Relaxed surfaces of GaGeCO3H3 (P-31c)

Miller indices refer to the conventional cell with roughly a = 4.9 Å, c = 20.1 Å. A slab's termination, or an adsorbate's site, needn't be the most stable one. Unless it was free, the lattice is the bulk crystal's, which may come from another functional.

A (0001) slab (4 C, 4 Ga, 4 Ge, 12 H and 12 O atoms), relaxed in r2SCAN+rVV10:
36
Lattice="4.9397 0 0 -2.4698 4.2779 0 0 0 31.9648" pbc="T T F"
H 1.956 0.534 6.973
H 3.499 1.426 6.973
H 1.955 2.317 6.973
C 2.47 1.426 7.33
Ge 2.47 1.426 9.248
O 0.796 1.426 9.864
O -1.633 2.875 9.864
O 0.837 4.255 9.864
Ga 0 0 10.96
Ga 0 2.852 10.961
O -0.796 1.426 12.057
O 1.633 2.876 12.057
O -0.837 4.254 12.057
Ge 2.47 1.426 12.671
C 2.47 1.426 14.589
H 3.026 0.559 14.945
H 1.441 1.378 14.945
H 2.943 2.341 14.945
H -0.473 1.937 17.02
H 1.029 2.9 17.02
H -0.556 3.719 17.02
C 0 2.852 17.376
Ge 0 2.852 19.293
O 3.307 0.024 19.908
O 0.837 1.402 19.908
O 3.266 2.852 19.908
Ga 0 0 21.005
Ga 2.47 1.426 21.004
O 1.633 0.023 22.101
O 4.103 1.403 22.101
O 1.673 2.852 22.101
Ge 0 2.852 22.717
C 0 2.852 24.635
H 0.515 1.961 24.992
H -1.029 2.851 24.992
H 0.514 3.743 24.992

A (0001) slab (8 C, 8 Ga, 8 Ge, 24 H and 24 O atoms), relaxed in r2SCAN+rVV10 with the first 36 atoms held:
72
Lattice="4.9397 0 0 -2.4698 4.2779 0 0 0 52.0722" pbc="T T F"
H -0.477 1.941 17.024
H 1.027 2.895 17.024
H -0.551 3.72 17.024
C 0 2.852 17.381
Ge 0 2.852 19.297
O 3.306 0.023 19.913
O 0.837 1.403 19.913
O 3.267 2.852 19.913
Ga 0 0 21.009
Ga 2.47 1.426 21.009
O 1.633 0.023 22.106
O 4.103 1.403 22.106
O 1.673 2.852 22.106
Ge 0 2.852 22.721
C 0 2.852 24.638
H 0.477 1.941 24.995
H -1.027 2.895 24.995
H 0.551 3.72 24.995
H 1.919 0.558 27.077
H 3.497 1.383 27.077
H 1.993 2.337 27.077
C 2.47 1.426 27.434
Ge 2.47 1.426 29.351
O 0.797 1.426 29.966
O -1.633 2.875 29.966
O 0.836 4.255 29.966
Ga 0 0 31.063
Ga 0 2.852 31.063
O -0.797 1.426 32.159
O 1.633 2.875 32.159
O -0.836 4.255 32.159
Ge 2.47 1.426 32.775
C 2.47 1.426 34.692
H 3.021 0.558 35.049
H 1.442 1.383 35.049
H 2.947 2.337 35.049
H 1.956 0.534 6.973
H 3.499 1.426 6.973
H 1.955 2.317 6.973
C 2.47 1.426 7.33
Ge 2.47 1.426 9.248
O 0.796 1.426 9.864
O -1.633 2.875 9.864
O 0.837 4.255 9.864
Ga 0 0 10.96
Ga 0 2.852 10.961
O -0.796 1.426 12.057
O 1.633 2.876 12.057
O -0.837 4.254 12.057
Ge 2.47 1.426 12.671
C 2.47 1.426 14.589
H 3.026 0.559 14.945
H 1.441 1.378 14.945
H 2.943 2.341 14.945
H -0.473 1.937 37.127
H 1.029 2.9 37.127
H -0.556 3.719 37.127
C 0 2.852 37.484
Ge 0 2.852 39.401
O 3.307 0.024 40.015
O 0.837 1.402 40.015
O 3.266 2.852 40.015
Ga 0 0 41.112
Ga 2.47 1.426 41.112
O 1.633 0.023 42.208
O 4.103 1.403 42.208
O 1.673 2.852 42.208
Ge 0 2.852 42.824
C 0 2.852 44.742
H 0.515 1.961 45.099
H -1.029 2.851 45.099
H 0.514 3.743 45.099
